Relaxed surfaces of HgTe4Hf10Be4Si8Ta2 (C2/m)

Miller indices refer to the conventional cell with roughly a = 40.9 Å, b = 3.7 Å, c = 7.3 Å, beta = 90.0°. A slab's termination, or an adsorbate's site, needn't be the most stable one. Unless it was free, the lattice is the bulk crystal's, which may come from another functional.

A (100) slab (8 Be, 20 Hf, 2 Hg, 16 Si, 4 Ta and 8 Te atoms), relaxed in r2SCAN+rVV10:
58
Lattice="3.6685 0 0 0 14.6739 0 0 0 35.3841" pbc="T T F"
Hg 0 14.668 7.31
Te 1.834 1.817 9.974
Te 1.834 5.48 9.967
Te 1.834 9.153 9.975
Te 1.834 12.817 9.965
Hf 0 3.64 11.535
Hf 0 7.322 11.536
Hf 0 10.982 11.535
Hf 0 14.66 11.533
Be 1.834 5.481 12.338
Be 1.834 12.818 12.342
Be 1.834 1.816 12.356
Be 1.834 9.153 12.353
Si 0 1.814 13.595
Si 0 5.482 13.555
Si 0 9.152 13.595
Si 0 12.82 13.555
Hf 1.834 3.638 14.286
Hf 1.834 7.328 14.283
Hf 1.834 10.975 14.286
Hf 1.834 14.666 14.285
Ta 0 1.816 16.31
Hf 0 5.484 16.288
Ta 0 9.154 16.31
Hf 0 12.822 16.289
Si 1.834 0.008 16.94
Si 1.834 3.626 16.939
Si 1.834 7.344 16.937
Si 1.834 10.963 16.939
Si 0 3.676 18.445
Si 0 7.294 18.445
Si 0 11.013 18.445
Si 0 14.631 18.447
Hf 1.834 1.817 19.096
Ta 1.834 5.485 19.074
Hf 1.834 9.153 19.095
Ta 1.834 12.822 19.074
Hf 0 3.664 21.098
Hf 0 7.31 21.099
Hf 0 11 21.098
Hf 0 14.647 21.101
Si 1.834 1.82 21.829
Si 1.834 5.487 21.789
Si 1.834 9.155 21.829
Si 1.834 12.823 21.789
Be 0 1.821 23.046
Be 0 5.485 23.028
Be 0 9.157 23.042
Be 0 12.822 23.031
Hf 1.834 3.661 23.849
Hf 1.834 10.993 23.849
Hf 1.834 14.653 23.848
Hf 1.834 7.316 23.851
Te 0 1.821 25.418
Te 0 5.485 25.41
Te 0 9.159 25.419
Te 0 12.823 25.409
Hg 1.834 7.307 28.074

A (100) slab (4 Be, 10 Hf, 1 Hg, 8 Si, 2 Ta and 4 Te atoms), relaxed in r2SCAN+rVV10 with the first 16 atoms held:
29
Lattice="3.6685 0 0 0 7.3369 0 0 0 32.9211" pbc="T T F"
Ta 1.834 1.781 13.847
Hf 1.834 5.45 13.825
Si 0 3.59 14.477
Si 0 7.309 14.476
Si 1.834 3.64 15.981
Si 1.834 7.259 15.983
Hf 0 1.781 16.633
Ta 0 5.45 16.611
Hf 1.834 3.627 18.632
Hf 1.834 7.273 18.639
Si 0 5.45 19.33
Si 0 1.782 19.37
Be 1.834 1.787 20.579
Be 1.834 5.446 20.563
Hf 0 3.622 21.389
Hf 0 7.279 21.4
Te 0 1.777 7.513
Te 0 5.445 7.504
Hf 1.834 3.605 9.074
Hf 1.834 7.285 9.073
Be 0 1.777 9.892
Be 0 5.446 9.877
Si 1.834 1.777 11.132
Si 1.834 5.446 11.092
Hf 0 3.6 11.823
Hf 0 7.291 11.822
Te 1.834 5.444 22.95
Te 1.834 1.788 22.959
Hg 0 7.268 25.611

A (310) slab (16 Be, 40 Hf, 4 Hg, 32 Si, 8 Ta and 16 Te atoms), relaxed in r2SCAN+rVV10:
116
Lattice="7.3369 0 0 -0.0355 21.1137 0 0 0 30.6125" pbc="T T F"
Hf 0 4.104 7.732
Hf 3.633 4.123 7.724
Si 1.81 6.031 7.982
Si 5.492 5.973 7.959
Te 5.481 2.042 8.639
Te 1.821 2.043 8.652
Hf 5.486 8.52 8.894
Ta 1.814 8.447 9.089
Si 0.02 10.459 9.144
Si 3.611 10.457 9.143
Be 1.818 4.312 9.518
Be 5.483 4.307 9.493
Hf 3.645 6.127 10.013
Hf 7.326 6.124 10.017
Hg -0.023 20.015 10.013
Hf 3.687 12.965 10.082
Hf 7.282 12.969 10.081
Be 1.816 14.817 10.282
Be 5.485 14.828 10.32
Si 3.654 8.667 10.747
Si 7.315 8.667 10.749
Te 1.828 17.055 10.898
Te 5.474 17.056 10.891
Hf 3.643 2.984 10.998
Hf 7.328 2.981 11.008
Hf 1.816 10.704 11.264
Ta 5.485 10.702 11.255
Si 5.484 4.915 11.592
Si 1.818 4.953 11.609
Si 1.816 13.353 11.943
Si 5.485 13.321 11.97
Te 1.829 0.973 12.319
Te 5.469 0.962 12.307
Hf 5.485 7.536 12.332
Ta 1.816 7.566 12.365
Hf 3.647 15.347 12.399
Hf -0.014 15.36 12.392
Si 3.682 9.639 12.873
Si 7.287 9.641 12.875
Be 5.479 3.236 13.009
Be 1.822 3.255 13.014
Hg -0.033 19.143 13.308
Hf 3.644 5.115 13.54
Hf 7.326 5.109 13.538
Hf 3.659 12.181 13.567
Hf 7.311 12.187 13.569
Be 1.819 14.072 14.015
Be 5.482 14.062 14.026
Si 0.006 7.675 14.24
Si 3.627 7.677 14.24
Hf 3.65 1.94 14.546
Hf 7.321 1.932 14.543
Te 5.477 16.344 14.671
Te 1.825 16.35 14.677
Hf 1.816 9.776 14.799
Ta 5.485 9.76 14.788
Si 1.817 3.926 15.106
Si 5.485 3.889 15.101
Si 1.816 12.444 15.512
Si 5.485 12.407 15.506
Ta 1.816 6.573 15.825
Hf 5.485 6.557 15.814
Te 1.789 21.103 15.942
Te 5.441 21.097 15.936
Hf -0.019 14.401 16.07
Hf 3.652 14.393 16.066
Si 3.674 8.656 16.372
Si 7.296 8.658 16.372
Be 1.819 2.271 16.586
Be 5.483 2.261 16.598
Hf 7.328 4.147 17.044
Hf 3.642 4.152 17.046
Hf 3.657 11.218 17.072
Hf 7.313 11.224 17.075
Hg 7.298 18.304 17.305
Be 1.822 13.097 17.603
Be 5.479 13.078 17.598
Si 0.014 6.693 17.738
Si 3.619 6.694 17.74
Hf 3.654 0.986 18.214
Hf 7.316 0.974 18.221
Ta 5.486 8.767 18.247
Hf 1.817 8.797 18.281
Te 1.833 15.371 18.305
Te 5.472 15.36 18.294
Si 1.816 3.012 18.642
Si 5.486 2.98 18.67
Si 1.818 11.419 19.02
Si 5.483 11.381 19.004
Hf 5.485 5.63 19.348
Ta 1.817 5.631 19.357
Hf 3.659 13.349 19.615
Hf 7.311 13.352 19.604
Te 1.792 20.391 19.721
Te 5.438 20.392 19.714
Si 3.648 7.667 19.866
Si 7.323 7.666 19.863
Be 1.817 1.505 20.293
Be 5.485 1.516 20.33
Hf 0.019 3.364 20.531
Hf 3.614 3.369 20.53
Hf 3.657 10.206 20.6
Hf 7.313 10.209 20.596
Hg 7.289 17.432 20.599
Be 1.818 12.026 21.119
Be 5.484 12.021 21.094
Si 3.691 5.876 21.47
Si 7.281 5.874 21.468
Ta 5.487 7.886 21.523
Hf 1.816 7.813 21.719
Te 1.82 14.291 21.973
Te 5.48 14.29 21.961
Si 5.491 10.303 22.63
Si 1.809 10.361 22.654
Hf 3.668 12.211 22.889
Hf 7.301 12.229 22.88

A (110) slab (12 Be, 30 Hf, 3 Hg, 24 Si, 6 Ta and 12 Te atoms), relaxed in r2SCAN+rVV10:
87
Lattice="7.3369 0 0 -0.0355 20.4664 0 0 0 25.5197" pbc="T T F"
Te 1.817 2.703 7.253
Te 5.488 2.695 7.264
Hg 7.191 18.368 7.296
Be 1.821 4.991 7.495
Be 5.484 5.006 7.469
Hf 0.018 6.829 7.948
Hf 3.617 6.829 7.95
Si 3.685 9.529 7.994
Si 7.284 9.525 7.99
Hf 1.813 11.435 8.475
Si 5.499 14.078 8.549
Si 1.797 14.152 8.554
Ta 5.491 11.425 8.678
Hf 3.671 15.952 8.998
Hf 7.293 16.002 9.006
Hf 3.655 3.765 9.262
Hf 7.318 3.757 9.267
Si 5.487 5.789 9.541
Si 1.817 5.808 9.574
Ta 1.818 8.516 9.854
Hf 5.484 8.513 9.865
Si -0.008 10.599 10.139
Si 3.644 10.606 10.137
Hf 3.656 13.24 10.399
Hf 7.31 13.23 10.409
Be 1.811 15.125 10.593
Be 5.485 15.105 10.614
Te 1.834 17.541 10.647
Te 5.462 17.526 10.686
Te 1.822 2.013 11.03
Te 5.484 2.001 11.046
Be 1.821 4.38 11.225
Be 5.483 4.37 11.213
Hf -0.008 6.292 11.475
Hf 3.644 6.296 11.474
Si 0.013 8.916 11.754
Si 3.62 8.918 11.753
Ta 5.487 11.027 12.037
Hf 1.817 11.065 12.029
Si 1.815 13.793 12.327
Si 5.483 13.752 12.326
Hf -0.027 15.802 12.508
Hf 3.656 15.81 12.498
Hg 7.301 19.809 12.76
Hf 3.645 3.341 13.022
Hf 7.329 3.35 13.011
Si 1.819 5.4 13.194
Si 5.487 5.358 13.192
Ta 1.814 8.124 13.483
Hf 5.485 8.086 13.49
Si 3.681 10.233 13.767
Si 7.289 10.236 13.766
Hf 3.658 12.855 14.045
Hf 7.31 12.859 14.044
Be 1.818 14.782 14.307
Be 5.48 14.771 14.295
Te 1.817 17.15 14.474
Te 5.479 17.138 14.49
Te 1.839 1.625 14.833
Te 5.467 1.61 14.873
Be 1.816 4.046 14.906
Be 5.49 4.026 14.926
Hf -0.008 5.921 15.111
Hf 3.645 5.912 15.12
Si 3.657 8.545 15.383
Si 7.31 8.552 15.38
Hf 1.817 10.638 15.654
Ta 5.484 10.635 15.666
Si 5.484 13.344 15.946
Si 1.814 13.362 15.979
Hf -0.017 15.395 16.252
Hf 3.647 15.386 16.258
Hf 0.008 3.149 16.513
Hf 3.63 3.199 16.522
Ta 1.811 7.726 16.841
Si 5.505 5 16.966
Si 1.802 5.074 16.971
Hf 5.489 7.716 17.044
Si 0.017 9.626 17.529
Si 3.616 9.622 17.525
Hf 3.684 12.322 17.57
Hf 7.283 12.322 17.572
Be 5.48 14.161 18.025
Be 1.817 14.146 18.051
Hg 0.11 0.783 18.223
Te 5.485 16.448 18.267
Te 1.814 16.456 18.255
